Relaxed structures: P213 FeSi(100) on P63mc MgTe(10-10)

5 cells of FeSi(100) on 3 of MgTe(10-10), with [010] along [1-210]; the film is strained by +3.5% and +1.4% in the plane and −1.5% along its normal. The learned potential PET-MAD placed the film on the substrate, for up to three pairs of terminations. DFT then relaxed up to 6 Å on each side of the interface, with the rest of the substrate held and the rest of the film rigid, and the same atoms of each slab alone.

The interface (110 Fe, 30 Mg, 110 Si and 30 Te atoms), relaxed in r2SCAN+rVV10:
280
Lattice="4.5544 0 0 0 22.3084 0 0 0 56" pbc="T T F"
Te 4.552 4.424 7.361
Te 4.552 11.861 7.361
Te 4.552 19.297 7.361
Mg 0.001 6.939 8.221
Mg 0.001 14.375 8.221
Mg 0.001 21.811 8.221
Mg 2.276 3.749 8.784
Mg 2.276 11.185 8.784
Mg 2.276 18.621 8.784
Te 2.28 0.881 8.918
Te 2.28 8.317 8.918
Te 2.28 15.753 8.918
Te 2.277 4.636 11.488
Te 2.277 12.072 11.488
Te 2.277 19.508 11.488
Mg 2.276 7.42 11.58
Mg 2.276 14.856 11.58
Mg 2.276 22.292 11.58
Te 0 0.947 12.833
Mg 0 3.738 12.833
Te 0 8.383 12.833
Mg 0 11.174 12.833
Te 0 15.819 12.833
Mg 0 18.61 12.833
Mg 0 0.02 15.463
Te 0 4.665 15.463
Mg 0 7.456 15.463
Te 0 12.101 15.463
Mg 0 14.892 15.463
Te 0 19.537 15.463
Te 2.277 0.947 16.778
Mg 2.277 3.738 16.778
Te 2.277 8.383 16.778
Mg 2.277 11.174 16.778
Te 2.277 15.819 16.778
Mg 2.277 18.61 16.778
Mg 2.277 0.02 19.407
Te 2.277 4.665 19.407
Mg 2.277 7.456 19.407
Te 2.277 12.101 19.407
Mg 2.277 14.892 19.407
Te 2.277 19.537 19.407
Te 4.527 8.631 20.373
Mg 4.55 3.538 20.523
Mg 0.023 18.442 20.641
Mg 0.012 11.391 20.808
Te 0.011 0.812 20.875
Te 0.003 15.696 20.851
Mg 4.048 7.22 22.617
Te 4.352 4.586 23.045
Te 0.8 19.807 23.285
Te 0.669 11.967 23.543
Mg 0.263 0.134 23.773
Te 1.748 8.061 23.933
Te 2.072 16.192 24.046
Te 2.518 1.66 24.49
Mg 2.053 5.196 24.562
Mg 3.01 10.523 24.634
Mg 4.299 14.498 24.554
Mg 3.086 19.044 24.655
Fe 0.988 11.697 26.25
Fe 0.967 20.525 26.186
Fe 1.128 2.749 26.344
Fe 1.085 7.228 26.34
Si 3.273 21.33 26.347
Si 3.375 8.06 26.428
Fe 1.013 16.051 26.369
Si 3.264 16.924 26.425
Si 3.437 3.625 26.46
Si 3.271 12.515 26.477
Si 1.12 0.437 26.988
Fe 3.325 1.378 27.113
Si 1.127 5.024 27.086
Si 1.154 9.491 27.054
Si 1.139 13.89 27.082
Si 1.107 18.35 27.053
Fe 3.37 5.869 27.224
Fe 3.351 10.299 27.227
Fe 3.353 14.753 27.233
Fe 3.3 19.162 27.218
Si 1.936 20.555 28.424
Fe 4.335 21.489 28.39
Si 2.001 2.727 28.464
Fe 4.389 3.677 28.474
Si 2.008 7.217 28.481
Fe 4.399 8.15 28.472
Si 1.958 11.641 28.471
Fe 4.365 12.585 28.465
Si 1.969 16.103 28.489
Fe 4.352 17.038 28.461
Si 4.255 1.308 29.249
Fe 2.082 0.386 29.343
Si 4.262 5.805 29.298
Si 4.262 10.257 29.303
Si 4.252 14.712 29.297
Si 4.243 19.16 29.283
Fe 2.107 4.857 29.38
Fe 2.103 9.331 29.39
Fe 2.088 13.773 29.383
Fe 2.079 18.233 29.383
Fe 1.054 2.608 30.561
Fe 1.062 7.088 30.581
Fe 1.055 11.55 30.584
Fe 1.046 16.003 30.583
Fe 1.043 20.471 30.554
Si 3.433 21.394 30.632
Si 3.444 3.54 30.653
Si 3.444 8.013 30.657
Si 3.438 12.471 30.657
Si 3.432 16.933 30.655
Si 1.172 0.498 31.451
Fe 3.324 1.431 31.54
Si 1.172 4.96 31.451
Fe 3.324 5.893 31.54
Si 1.172 9.421 31.451
Fe 3.324 10.354 31.54
Si 1.172 13.883 31.451
Fe 3.324 14.816 31.54
Si 1.172 18.345 31.451
Fe 3.324 19.278 31.54
Fe 4.377 3.663 32.729
Fe 4.377 8.124 32.729
Fe 4.377 12.586 32.729
Fe 4.377 17.048 32.729
Fe 4.377 21.509 32.729
Si 1.971 2.727 32.817
Si 1.971 7.189 32.817
Si 1.971 11.651 32.817
Si 1.971 16.112 32.817
Si 1.971 20.574 32.817
Si 4.247 1.319 33.617
Si 4.247 5.781 33.617
Si 4.247 10.243 33.617
Si 4.247 14.704 33.617
Si 4.247 19.166 33.617
Fe 2.097 0.382 33.704
Fe 2.097 4.844 33.704
Fe 2.097 9.306 33.704
Fe 2.097 13.767 33.704
Fe 2.097 18.229 33.704
Fe 1.046 2.618 34.893
Fe 1.046 7.08 34.893
Fe 1.046 11.542 34.893
Fe 1.046 16.003 34.893
Fe 1.046 20.465 34.893
Si 3.451 3.551 34.983
Si 3.451 8.013 34.983
Si 3.451 12.474 34.983
Si 3.451 16.936 34.983
Si 3.451 21.398 34.983
Si 1.172 0.498 35.782
Si 1.172 4.96 35.782
Si 1.172 9.421 35.782
Si 1.172 13.883 35.782
Si 1.172 18.345 35.782
Fe 3.324 1.431 35.871
Fe 3.324 5.893 35.871
Fe 3.324 10.354 35.871
Fe 3.324 14.816 35.871
Fe 3.324 19.278 35.871
Si 1.971 2.727 37.148
Fe 4.377 3.663 37.06
Si 1.971 7.189 37.148
Fe 4.377 8.124 37.06
Si 1.971 11.651 37.148
Fe 4.377 12.586 37.06
Si 1.971 16.112 37.148
Fe 4.377 17.048 37.06
Si 1.971 20.574 37.148
Fe 4.377 21.509 37.06
Si 4.247 1.319 37.948
Si 4.247 5.781 37.948
Si 4.247 10.243 37.948
Si 4.247 14.704 37.948
Si 4.247 19.166 37.948
Fe 2.097 0.382 38.036
Fe 2.097 4.844 38.036
Fe 2.097 9.306 38.036
Fe 2.097 13.767 38.036
Fe 2.097 18.229 38.036
Fe 1.046 2.618 39.224
Fe 1.046 7.08 39.224
Fe 1.046 11.542 39.224
Fe 1.046 16.003 39.224
Fe 1.046 20.465 39.224
Si 3.451 3.551 39.315
Si 3.451 8.013 39.315
Si 3.451 12.474 39.315
Si 3.451 16.936 39.315
Si 3.451 21.398 39.315
Si 1.172 0.498 40.113
Si 1.172 4.96 40.113
Si 1.172 9.421 40.113
Si 1.172 13.883 40.113
Si 1.172 18.345 40.113
Fe 3.324 1.431 40.202
Fe 3.324 5.893 40.202
Fe 3.324 10.354 40.202
Fe 3.324 14.816 40.202
Fe 3.324 19.278 40.202
Fe 4.377 3.663 41.391
Fe 4.377 8.124 41.391
Fe 4.377 12.586 41.391
Fe 4.377 17.048 41.391
Fe 4.377 21.509 41.391
Si 1.971 2.727 41.479
Si 1.971 7.189 41.479
Si 1.971 11.651 41.479
Si 1.971 16.112 41.479
Si 1.971 20.574 41.479
Si 4.247 1.319 42.279
Si 4.247 5.781 42.279
Si 4.247 10.243 42.279
Si 4.247 14.704 42.279
Si 4.247 19.166 42.279
Fe 2.097 0.382 42.367
Fe 2.097 4.844 42.367
Fe 2.097 9.306 42.367
Fe 2.097 13.767 42.367
Fe 2.097 18.229 42.367
Fe 1.046 2.618 43.555
Si 3.451 3.551 43.646
Fe 1.046 7.08 43.555
Si 3.451 8.013 43.646
Fe 1.046 11.542 43.555
Si 3.451 12.474 43.646
Fe 1.046 16.003 43.555
Si 3.451 16.936 43.646
Fe 1.046 20.465 43.555
Si 3.451 21.398 43.646
Si 1.167 0.501 44.433
Si 1.167 4.963 44.433
Si 1.167 9.425 44.433
Si 1.167 13.886 44.433
Si 1.167 18.348 44.433
Fe 3.33 1.428 44.528
Fe 3.33 5.89 44.528
Fe 3.33 10.352 44.528
Fe 3.33 14.813 44.528
Fe 3.33 19.275 44.528
Fe 4.381 3.657 45.703
Fe 4.381 8.119 45.703
Fe 4.381 12.58 45.703
Fe 4.381 17.042 45.703
Fe 4.381 21.504 45.703
Si 1.977 2.723 45.794
Si 1.977 7.184 45.794
Si 1.977 11.646 45.794
Si 1.977 16.108 45.794
Si 1.977 20.57 45.794
Fe 2.082 0.372 46.643
Si 4.268 1.321 46.604
Fe 2.082 4.834 46.643
Si 4.268 5.783 46.604
Fe 2.082 9.296 46.643
Si 4.268 10.245 46.604
Fe 2.082 13.757 46.643
Si 4.268 14.707 46.604
Fe 2.082 18.219 46.643
Si 4.268 19.168 46.604
Fe 1.086 2.664 47.864
Fe 1.086 7.125 47.864
Fe 1.086 11.587 47.864
Fe 1.086 16.049 47.864
Fe 1.086 20.511 47.864
Si 3.442 3.524 48.053
Si 3.442 7.986 48.053
Si 3.442 12.447 48.053
Si 3.442 16.909 48.053
Si 3.442 21.371 48.053
Si 1.022 0.493 48.694
Fe 3.327 1.304 48.67
Si 1.022 4.955 48.694
Fe 3.327 5.766 48.67
Si 1.022 9.416 48.694
Fe 3.327 10.228 48.67
Si 1.022 13.878 48.694
Fe 3.327 14.69 48.67
Si 1.022 18.34 48.694
Fe 3.327 19.151 48.67

The strained slab of P213 FeSi(100) alone (110 Fe and 110 Si atoms), relaxed in r2SCAN+rVV10:
220
Lattice="4.5544 0 0 0 22.3084 0 0 0 35.84" pbc="T T F"
Fe 1.085 2.737 6.76
Si 3.347 3.528 6.752
Fe 1.085 7.199 6.76
Si 3.348 7.99 6.752
Fe 1.084 11.66 6.761
Si 3.346 12.452 6.752
Fe 1.085 16.122 6.76
Si 3.348 16.913 6.752
Fe 1.084 20.584 6.76
Si 3.347 21.375 6.752
Si 1.164 0.524 7.417
Si 1.164 4.986 7.417
Si 1.164 9.447 7.417
Si 1.164 13.909 7.417
Si 1.164 18.371 7.417
Fe 3.352 1.387 7.587
Fe 3.352 5.848 7.587
Fe 3.352 10.31 7.587
Fe 3.352 14.771 7.587
Fe 3.352 19.233 7.587
Fe 4.381 3.675 8.816
Fe 4.381 8.136 8.816
Fe 4.381 12.598 8.816
Fe 4.382 17.06 8.816
Fe 4.381 21.521 8.816
Si 2.013 2.741 8.86
Si 2.013 7.202 8.86
Si 2.013 11.664 8.86
Si 2.013 16.126 8.86
Si 2.013 20.587 8.86
Si 4.269 1.333 9.655
Si 4.269 5.794 9.655
Si 4.269 10.256 9.655
Si 4.269 14.718 9.655
Si 4.269 19.179 9.655
Fe 2.109 0.402 9.753
Fe 2.109 4.863 9.753
Fe 2.109 9.325 9.753
Fe 2.109 13.787 9.753
Fe 2.109 18.248 9.753
Fe 1.064 2.628 10.945
Fe 1.064 7.09 10.945
Fe 1.064 11.551 10.945
Fe 1.065 16.013 10.945
Fe 1.064 20.475 10.945
Si 3.455 3.556 11.025
Si 3.455 8.018 11.024
Si 3.455 12.48 11.025
Si 3.455 16.941 11.024
Si 3.455 21.403 11.025
Si 1.187 0.506 11.824
Si 1.187 4.968 11.824
Si 1.187 9.43 11.824
Si 1.187 13.891 11.824
Si 1.187 18.353 11.824
Fe 3.339 1.439 11.913
Fe 3.339 5.901 11.913
Fe 3.339 10.363 11.913
Fe 3.339 14.824 11.913
Fe 3.339 19.286 11.913
Fe 4.392 3.671 13.102
Fe 4.392 8.132 13.102
Fe 4.392 12.594 13.102
Fe 4.392 17.056 13.102
Fe 4.392 21.517 13.102
Si 1.986 2.735 13.19
Si 1.986 7.197 13.19
Si 1.986 11.659 13.19
Si 1.986 16.12 13.19
Si 1.986 20.582 13.19
Si 4.261 1.327 13.99
Si 4.261 5.789 13.99
Si 4.261 10.251 13.99
Si 4.261 14.713 13.99
Si 4.261 19.174 13.99
Fe 2.112 0.391 14.078
Fe 2.112 4.852 14.078
Fe 2.112 9.314 14.078
Fe 2.112 13.775 14.078
Fe 2.112 18.237 14.078
Fe 1.061 2.627 15.266
Fe 1.061 7.088 15.266
Fe 1.061 11.55 15.266
Fe 1.061 16.012 15.266
Fe 1.061 20.473 15.266
Si 3.466 3.559 15.357
Si 3.466 8.021 15.357
Si 3.466 12.483 15.357
Si 3.466 16.944 15.357
Si 3.466 21.406 15.357
Si 1.187 0.506 16.155
Fe 3.339 1.439 16.244
Si 1.187 4.968 16.155
Fe 3.339 5.901 16.244
Si 1.187 9.43 16.155
Fe 3.339 10.363 16.244
Si 1.187 13.891 16.155
Fe 3.339 14.824 16.244
Si 1.187 18.353 16.155
Fe 3.339 19.286 16.244
Fe 4.392 3.671 17.433
Fe 4.392 8.132 17.433
Fe 4.392 12.594 17.433
Fe 4.392 17.056 17.433
Fe 4.392 21.517 17.433
Si 1.986 2.735 17.521
Si 1.986 7.197 17.521
Si 1.986 11.659 17.521
Si 1.986 16.12 17.521
Si 1.986 20.582 17.521
Si 4.261 1.327 18.321
Si 4.261 5.789 18.321
Si 4.261 10.251 18.321
Si 4.261 14.713 18.321
Si 4.261 19.174 18.321
Fe 2.112 0.391 18.409
Fe 2.112 4.852 18.409
Fe 2.112 9.314 18.409
Fe 2.112 13.775 18.409
Fe 2.112 18.237 18.409
Fe 1.061 2.627 19.597
Fe 1.061 7.088 19.597
Fe 1.061 11.55 19.597
Fe 1.061 16.012 19.597
Fe 1.061 20.473 19.597
Si 3.466 3.559 19.688
Si 3.466 8.021 19.688
Si 3.466 12.483 19.688
Si 3.466 16.944 19.688
Si 3.466 21.406 19.688
Si 1.187 0.506 20.486
Si 1.187 4.968 20.486
Si 1.187 9.43 20.486
Si 1.187 13.891 20.486
Si 1.187 18.353 20.486
Fe 3.339 1.439 20.575
Fe 3.339 5.901 20.575
Fe 3.339 10.363 20.575
Fe 3.339 14.824 20.575
Fe 3.339 19.286 20.575
Fe 4.392 3.671 21.764
Fe 4.392 8.132 21.764
Fe 4.392 12.594 21.764
Fe 4.392 17.056 21.764
Fe 4.392 21.517 21.764
Si 1.986 2.735 21.852
Si 1.986 7.197 21.852
Si 1.986 11.659 21.852
Si 1.986 16.12 21.852
Si 1.986 20.582 21.852
Fe 2.112 0.391 22.74
Si 4.261 1.327 22.652
Fe 2.112 4.852 22.74
Si 4.261 5.789 22.652
Fe 2.112 9.314 22.74
Si 4.261 10.251 22.652
Fe 2.112 13.775 22.74
Si 4.261 14.713 22.652
Fe 2.112 18.237 22.74
Si 4.261 19.174 22.652
Fe 1.061 2.627 23.928
Fe 1.061 7.088 23.928
Fe 1.061 11.55 23.928
Fe 1.061 16.012 23.928
Fe 1.061 20.473 23.928
Si 3.466 3.559 24.019
Si 3.466 8.021 24.019
Si 3.466 12.483 24.019
Si 3.466 16.944 24.019
Si 3.466 21.406 24.019
Si 1.181 0.509 24.806
Si 1.181 4.971 24.806
Si 1.181 9.433 24.806
Si 1.181 13.894 24.806
Si 1.181 18.356 24.806
Fe 3.345 1.437 24.901
Fe 3.345 5.898 24.901
Fe 3.345 10.36 24.901
Fe 3.345 14.822 24.901
Fe 3.345 19.283 24.901
Fe 4.396 3.665 26.076
Fe 4.396 8.127 26.076
Fe 4.396 12.588 26.076
Fe 4.396 17.05 26.076
Fe 4.396 21.512 26.076
Si 1.992 2.731 26.167
Si 1.992 7.193 26.167
Si 1.992 11.654 26.167
Si 1.992 16.116 26.167
Si 1.992 20.578 26.167
Fe 2.097 0.381 27.016
Si 4.283 1.33 26.977
Fe 2.097 4.842 27.016
Si 4.283 5.791 26.977
Fe 2.097 9.304 27.016
Si 4.283 10.253 26.977
Fe 2.097 13.765 27.016
Si 4.283 14.715 26.977
Fe 2.097 18.227 27.016
Si 4.283 19.176 26.977
Fe 1.101 2.672 28.238
Fe 1.101 7.134 28.238
Fe 1.101 11.595 28.238
Fe 1.101 16.057 28.238
Fe 1.101 20.519 28.238
Si 3.457 3.532 28.426
Si 3.457 7.994 28.426
Si 3.457 12.456 28.426
Si 3.457 16.917 28.426
Si 3.457 21.379 28.426
Fe 3.342 1.313 29.043
Fe 3.342 5.774 29.043
Fe 3.342 10.236 29.043
Fe 3.342 14.698 29.043
Fe 3.342 19.16 29.043
Si 1.037 0.501 29.067
Si 1.037 4.963 29.067
Si 1.037 9.425 29.067
Si 1.037 13.886 29.067
Si 1.037 18.348 29.067
